Relaxed structures from a DFT study of AlHF adsorbed on Al/Ir-terminated IrAl(110)

They can include metastable forms and reference structures, such as a clean host or a free molecule. Learned potentials proposed many of the starting structures, and made any amorphous part.

A slab (Al33FHIr32), relaxed in rev-vdW-DF2 with the first 32 atoms held:
67
Lattice="10.4141 0 0 -3.4714 9.8185 0 0 0 22.5" pbc="T T F"
Ir 0.868 1.227 6
Al 3.471 1.227 6
Ir 6.075 1.227 6
Al 8.678 1.227 6
Al 0 3.682 6
Ir 2.603 3.682 6
Al 5.207 3.682 6
Ir 7.81 3.682 6
Ir -0.868 6.136 6
Al 1.736 6.136 6
Ir 4.339 6.136 6
Al 6.943 6.136 6
Al -1.736 8.591 6
Ir 0.868 8.591 6
Al 3.471 8.591 6
Ir 6.075 8.591 6
Al 0 0 8.126
Ir 2.603 0 8.126
Al 5.207 0 8.126
Ir 7.81 0 8.126
Ir -0.868 2.455 8.126
Al 1.736 2.455 8.126
Ir 4.339 2.455 8.126
Al 6.943 2.455 8.126
Al -1.736 4.909 8.126
Ir 0.868 4.909 8.126
Al 3.471 4.909 8.126
Ir 6.075 4.909 8.126
Ir -2.603 7.364 8.126
Al 0 7.364 8.126
Ir 2.603 7.364 8.126
Al 5.207 7.364 8.126
Ir 0.876 1.22 10.197
Ir 6.063 1.231 10.212
Ir 2.613 3.677 10.197
Ir 7.807 3.685 10.199
Ir -0.872 6.139 10.198
Ir 4.344 6.133 10.193
Ir 0.86 8.601 10.212
Ir 6.08 8.588 10.193
Al 3.479 1.221 10.316
Al 8.678 1.23 10.255
Al -0.002 3.684 10.272
Al 5.212 3.685 10.267
Al 1.733 6.136 10.255
Al 6.942 6.137 10.278
Al -1.737 8.586 10.268
Al 3.467 8.594 10.28
Ir 2.602 0.008 12.349
Ir 7.846 0.015 12.261
Ir 9.525 2.449 12.267
Ir 4.332 2.453 12.347
Ir 0.865 4.931 12.267
Ir 6.065 4.899 12.277
Ir 2.601 7.325 12.26
Ir -2.597 7.377 12.277
Al 1.693 2.485 12.443
Al 6.919 2.442 12.539
Al -1.735 4.909 12.508
Al 0.004 7.391 12.539
Al 5.203 7.367 12.493
Al 0.027 0.016 12.554
Al 3.465 4.878 12.554
Al 1.839 9.745 12.731
Al 3.563 1.164 14.412
F 5.046 0.116 14.609
H 3.003 1.561 15.842

A slab (Al33FHIr32), relaxed in rev-vdW-DF2 with the first 32 atoms held:
67
Lattice="10.4141 0 0 -3.4714 9.8185 0 0 0 22.5" pbc="T T F"
Ir 0.868 1.227 6
Al 3.471 1.227 6
Ir 6.075 1.227 6
Al 8.678 1.227 6
Al 0 3.682 6
Ir 2.603 3.682 6
Al 5.207 3.682 6
Ir 7.81 3.682 6
Ir -0.868 6.136 6
Al 1.736 6.136 6
Ir 4.339 6.136 6
Al 6.943 6.136 6
Al -1.736 8.591 6
Ir 0.868 8.591 6
Al 3.471 8.591 6
Ir 6.075 8.591 6
Al 0 0 8.126
Ir 2.603 0 8.126
Al 5.207 0 8.126
Ir 7.81 0 8.126
Ir -0.868 2.455 8.126
Al 1.736 2.455 8.126
Ir 4.339 2.455 8.126
Al 6.943 2.455 8.126
Al -1.736 4.909 8.126
Ir 0.868 4.909 8.126
Al 3.471 4.909 8.126
Ir 6.075 4.909 8.126
Ir -2.603 7.364 8.126
Al 0 7.364 8.126
Ir 2.603 7.364 8.126
Al 5.207 7.364 8.126
Ir 0.854 1.229 10.219
Ir 6.081 1.22 10.198
Ir 2.6 3.683 10.2
Ir 7.819 3.679 10.198
Ir -0.862 6.131 10.193
Ir 4.337 6.139 10.2
Ir 0.875 8.587 10.193
Ir 6.068 8.603 10.219
Al 3.472 1.231 10.258
Al 8.679 1.227 10.308
Al 0.007 3.688 10.257
Al 5.206 3.683 10.273
Al 1.737 6.136 10.279
Al 6.94 6.134 10.258
Al -1.734 8.59 10.276
Al 3.468 8.582 10.257
Ir 2.649 0.006 12.261
Ir 7.798 0.004 12.332
Ir 4.32 2.453 12.27
Ir 9.538 2.466 12.333
Ir 0.856 4.894 12.275
Ir 6.07 4.928 12.27
Ir 7.82 7.318 12.26
Ir 2.614 7.38 12.275
Al 1.715 2.437 12.542
Al 6.904 2.482 12.467
Al 3.469 4.911 12.506
Al 0.008 7.358 12.489
Al 5.217 7.389 12.542
Al 5.231 0.021 12.56
Al 8.667 4.88 12.56
Al -3.362 9.741 12.656
Al 8.907 1.066 14.328
H 10.336 0.059 14.429
F 8.399 1.422 15.869

A slab (Al33FHIr32), relaxed in rev-vdW-DF2 with the first 32 atoms held:
67
Lattice="10.4141 0 0 -3.4714 9.8185 0 0 0 22.5" pbc="T T F"
Ir 0.868 1.227 6
Al 3.471 1.227 6
Ir 6.075 1.227 6
Al 8.678 1.227 6
Al 0 3.682 6
Ir 2.603 3.682 6
Al 5.207 3.682 6
Ir 7.81 3.682 6
Ir -0.868 6.136 6
Al 1.736 6.136 6
Ir 4.339 6.136 6
Al 6.943 6.136 6
Al -1.736 8.591 6
Ir 0.868 8.591 6
Al 3.471 8.591 6
Ir 6.075 8.591 6
Al 0 0 8.126
Ir 2.603 0 8.126
Al 5.207 0 8.126
Ir 7.81 0 8.126
Ir -0.868 2.455 8.126
Al 1.736 2.455 8.126
Ir 4.339 2.455 8.126
Al 6.943 2.455 8.126
Al -1.736 4.909 8.126
Ir 0.868 4.909 8.126
Al 3.471 4.909 8.126
Ir 6.075 4.909 8.126
Ir -2.603 7.364 8.126
Al 0 7.364 8.126
Ir 2.603 7.364 8.126
Al 5.207 7.364 8.126
Ir 0.863 1.229 10.196
Ir 6.12 1.198 10.232
Ir 2.604 3.684 10.198
Ir 7.816 3.678 10.196
Ir -0.866 6.137 10.198
Ir 4.318 6.145 10.21
Ir 0.885 8.574 10.21
Ir 6.031 8.625 10.233
Al 3.472 1.23 10.273
Al 8.695 1.249 10.289
Al 0.006 3.689 10.265
Al 5.21 3.68 10.26
Al 1.722 6.117 10.271
Al 6.945 6.138 10.273
Al -1.737 8.593 10.26
Al 3.465 8.582 10.294
Ir -0.834 2.496 12.282
Ir 4.348 2.48 12.27
Ir 0.865 4.902 12.286
Ir 6.078 4.885 12.269
Ir -2.577 7.378 12.27
Ir -0.889 9.811 12.27
Al 5.13 0.037 12.42
Al 5.274 7.302 12.42
Ir 2.61 7.372 12.36
Al 0.025 0.011 12.512
Ir 7.844 0.032 12.487
Al 1.763 2.453 12.537
Al 6.948 2.479 12.504
Al -1.743 4.932 12.536
Al 3.473 4.918 12.548
Al 0.01 7.366 12.548
H 8.021 0.397 14.073
Al 3.39 8.46 14.326
F 3.43 8.533 15.979

A slab (Al33FHIr32), relaxed in rev-vdW-DF2 with the first 32 atoms held:
67
Lattice="10.4141 0 0 -3.4714 9.8185 0 0 0 22.5" pbc="T T F"
Ir 0.868 1.227 6
Al 3.471 1.227 6
Ir 6.075 1.227 6
Al 8.678 1.227 6
Al 0 3.682 6
Ir 2.603 3.682 6
Al 5.207 3.682 6
Ir 7.81 3.682 6
Ir -0.868 6.136 6
Al 1.736 6.136 6
Ir 4.339 6.136 6
Al 6.943 6.136 6
Al -1.736 8.591 6
Ir 0.868 8.591 6
Al 3.471 8.591 6
Ir 6.075 8.591 6
Al 0 0 8.126
Ir 2.603 0 8.126
Al 5.207 0 8.126
Ir 7.81 0 8.126
Ir -0.868 2.455 8.126
Al 1.736 2.455 8.126
Ir 4.339 2.455 8.126
Al 6.943 2.455 8.126
Al -1.736 4.909 8.126
Ir 0.868 4.909 8.126
Al 3.471 4.909 8.126
Ir 6.075 4.909 8.126
Ir -2.603 7.364 8.126
Al 0 7.364 8.126
Ir 2.603 7.364 8.126
Al 5.207 7.364 8.126
Ir 6.079 1.225 10.197
Ir 0.823 1.256 10.232
Ir 7.855 3.648 10.234
Ir 2.587 3.7 10.21
Ir -0.847 6.128 10.211
Ir 4.337 6.137 10.198
Ir 0.867 8.59 10.198
Ir 6.07 8.595 10.196
Al 3.47 1.225 10.273
Al 8.662 1.205 10.288
Al 0.007 3.692 10.295
Al 5.208 3.681 10.261
Al 6.94 6.135 10.273
Al 1.748 6.156 10.271
Al -1.738 8.592 10.261
Al 3.465 8.584 10.265
Ir 4.36 2.462 12.27
Ir 6.047 4.897 12.27
Ir -2.608 7.388 12.27
Ir 2.606 7.372 12.286
Ir -0.877 9.794 12.27
Ir 4.306 9.777 12.282
Al 1.813 2.418 12.419
Ir 0.861 4.902 12.361
Al 8.611 4.971 12.421
Al 5.18 0.002 12.536
Al 6.916 2.444 12.514
Ir 9.511 2.423 12.486
Al 3.46 4.908 12.55
Al 5.213 7.342 12.536
Al -0.002 7.356 12.549
Al 6.937 9.794 12.501
H 9.369 2.036 14.071
Al 0.077 3.816 14.325
F 0.028 3.741 15.978

A slab (Al33FHIr32), relaxed in rev-vdW-DF2 with the first 32 atoms held:
67
Lattice="10.4141 0 0 -3.4714 9.8185 0 0 0 22.5" pbc="T T F"
Ir 0.868 1.227 6
Al 3.471 1.227 6
Ir 6.075 1.227 6
Al 8.678 1.227 6
Al 0 3.682 6
Ir 2.603 3.682 6
Al 5.207 3.682 6
Ir 7.81 3.682 6
Ir -0.868 6.136 6
Al 1.736 6.136 6
Ir 4.339 6.136 6
Al 6.943 6.136 6
Al -1.736 8.591 6
Ir 0.868 8.591 6
Al 3.471 8.591 6
Ir 6.075 8.591 6
Al 0 0 8.126
Ir 2.603 0 8.126
Al 5.207 0 8.126
Ir 7.81 0 8.126
Ir -0.868 2.455 8.126
Al 1.736 2.455 8.126
Ir 4.339 2.455 8.126
Al 6.943 2.455 8.126
Al -1.736 4.909 8.126
Ir 0.868 4.909 8.126
Al 3.471 4.909 8.126
Ir 6.075 4.909 8.126
Ir -2.603 7.364 8.126
Al 0 7.364 8.126
Ir 2.603 7.364 8.126
Al 5.207 7.364 8.126
Ir 6.08 1.224 10.196
Ir 0.82 1.259 10.235
Ir 7.852 3.649 10.231
Ir 2.588 3.699 10.211
Ir -0.846 6.127 10.21
Ir 4.338 6.136 10.198
Ir 0.869 8.589 10.197
Ir 6.071 8.595 10.197
Al 3.47 1.224 10.273
Al 8.663 1.204 10.289
Al 0.007 3.693 10.295
Al 5.208 3.68 10.261
Al 6.941 6.135 10.273
Al 1.75 6.155 10.271
Al -1.738 8.593 10.261
Al 3.467 8.583 10.266
Ir 4.363 2.458 12.271
Ir 6.055 4.892 12.27
Ir -2.604 7.386 12.27
Ir 2.609 7.368 12.286
Ir -0.87 9.788 12.27
Ir 4.31 9.772 12.283
Al 1.816 2.41 12.422
Ir 0.863 4.901 12.362
Al 8.619 4.969 12.418
Al 6.923 2.442 12.499
Ir 9.531 2.408 12.488
Al 3.466 4.904 12.548
Al 5.218 7.338 12.536
Al 0.002 7.353 12.549
Al 1.713 9.816 12.535
Al 6.942 9.79 12.517
H 9.165 2.19 14.069
Al 0.107 3.796 14.325
F 0.044 3.719 15.977
